Relaxed crystal structures

ScHfAl (Cmmm), relaxed in r2SCAN:
{"group": "Cmmm", "cell": {"a": 13.695, "b": 4.333, "c": 4.084}, "sites": [["Sc", "2a", 0, 0, 0], ["Sc", "2c", 0.5, 0, 0.5], ["Hf", "4h", 0.1725, 0, 0.5], ["Al", "4g", 0.3346, 0, 0]]}

ScHfAl (Cmmm), no spin, relaxed in r2SCAN:
{"group": "Cmmm", "cell": {"a": 13.697, "b": 4.41, "c": 4.077}, "sites": [["Hf", "2a", 0, 0, 0], ["Hf", "2c", 0.5, 0, 0.5], ["Sc", "4h", 0.1718, 0, 0.5], ["Al", "4g", 0.3441, 0, 0]]}

YTiAl (I4/mmm), relaxed in r2SCAN:
{"group": "I4/mmm", "cell": {"a": 4.114, "c": 16.157}, "sites": [["Ti", "4c", 0, 0.5, 0], ["Y", "4e", 0, 0, 0.3257], ["Al", "4e", 0, 0, 0.119]]}

ThScAl (I4/mmm), relaxed in r2SCAN:
{"group": "I4/mmm", "cell": {"a": 4.399, "c": 16.137}, "sites": [["Sc", "4c", 0, 0.5, 0], ["Th", "4e", 0, 0, 0.3228], ["Al", "4e", 0, 0, 0.1243]]}

YZrAl (I4/mmm), relaxed in r2SCAN:
{"group": "I4/mmm", "cell": {"a": 4.284, "c": 16.306}, "sites": [["Zr", "4c", 0, 0.5, 0], ["Y", "4e", 0, 0, 0.3251], ["Al", "4e", 0, 0, 0.1263]]}

ThScAl (P4mm), relaxed in r2SCAN:
{"group": "P4mm", "cell": {"a": 3.433, "c": 12.243}, "sites": [["Sc", "1a", 0, 0, 0], ["Al", "1b", 0.5, 0.5, 0.1376], ["Sc", "1a", 0, 0, 0.2768], ["Al", "1b", 0.5, 0.5, 0.4121], ["Th", "1a", 0, 0, 0.5858], ["Th", "1b", 0.5, 0.5, 0.8063]]}

LuScAl (P4mm), relaxed in r2SCAN:
{"group": "P4mm", "cell": {"a": 3.391, "c": 11.807}, "sites": [["Sc", "1a", 0, 0, 0], ["Al", "1b", 0.5, 0.5, 0.145], ["Sc", "1a", 0, 0, 0.2899], ["Al", "1b", 0.5, 0.5, 0.4334], ["Lu", "1a", 0, 0, 0.5919], ["Lu", "1b", 0.5, 0.5, 0.8051]]}

ThScAl (P4mm), relaxed in r2SCAN:
{"group": "P4mm", "cell": {"a": 3.468, "c": 23.683}, "sites": [["Sc", "1a", 0, 0, 0], ["Al", "1b", 0.5, 0.5, 0.0703], ["Sc", "1a", 0, 0, 0.1406], ["Al", "1b", 0.5, 0.5, 0.2092], ["Sc", "1a", 0, 0, 0.2777], ["Al", "1b", 0.5, 0.5, 0.3463], ["Sc", "1a", 0, 0, 0.4154], ["Al", "1b", 0.5, 0.5, 0.4827], ["Th", "1a", 0, 0, 0.5711], ["Th", "1b", 0.5, 0.5, 0.6838], ["Th", "1a", 0, 0, 0.7932], ["Th", "1b", 0.5, 0.5, 0.9017]]}

YScAl (I4/mmm), relaxed in r2SCAN:
{"group": "I4/mmm", "cell": {"a": 4.358, "c": 16.123}, "sites": [["Sc", "4c", 0, 0.5, 0], ["Y", "4e", 0, 0, 0.3266], ["Al", "4e", 0, 0, 0.1276]]}

ErScAl (I4/mmm), relaxed in r2SCAN:
{"group": "I4/mmm", "cell": {"a": 4.323, "c": 15.948}, "sites": [["Sc", "4c", 0, 0.5, 0], ["Er", "4e", 0, 0, 0.3261], ["Al", "4e", 0, 0, 0.1292]]}

SmScAl (I4/mmm), relaxed in r2SCAN:
{"group": "I4/mmm", "cell": {"a": 4.431, "c": 16.136}, "sites": [["Sc", "4c", 0, 0.5, 0], ["Sm", "4e", 0, 0, 0.3271], ["Al", "4e", 0, 0, 0.1252]]}

YScAl (P63/mmc), relaxed in r2SCAN:
{"group": "P6_3/mmc", "cell": {"a": 5.031, "c": 6.593}, "sites": [["Y", "2a", 0, 0, 0], ["Sc", "2c", "1/3", "2/3", 0.25], ["Al", "2d", "1/3", "2/3", 0.75]]}

YScAl (Pnma), no spin, relaxed in r2SCAN:
{"group": "Pnma", "cell": {"a": 6.317, "b": 4.976, "c": 9.151}, "sites": [["Sc", "4c", 0.0202, 0.25, 0.7144], ["Y", "4c", 0.197, 0.25, 0.0766], ["Al", "4c", 0.2014, 0.25, 0.4007]]}

YScAl (Pnma), relaxed in r2SCAN:
{"group": "Pnma", "cell": {"a": 6.317, "b": 4.976, "c": 9.151}, "sites": [["Sc", "4c", 0.0202, 0.25, 0.7144], ["Y", "4c", 0.197, 0.25, 0.0766], ["Al", "4c", 0.2014, 0.25, 0.4007]]}
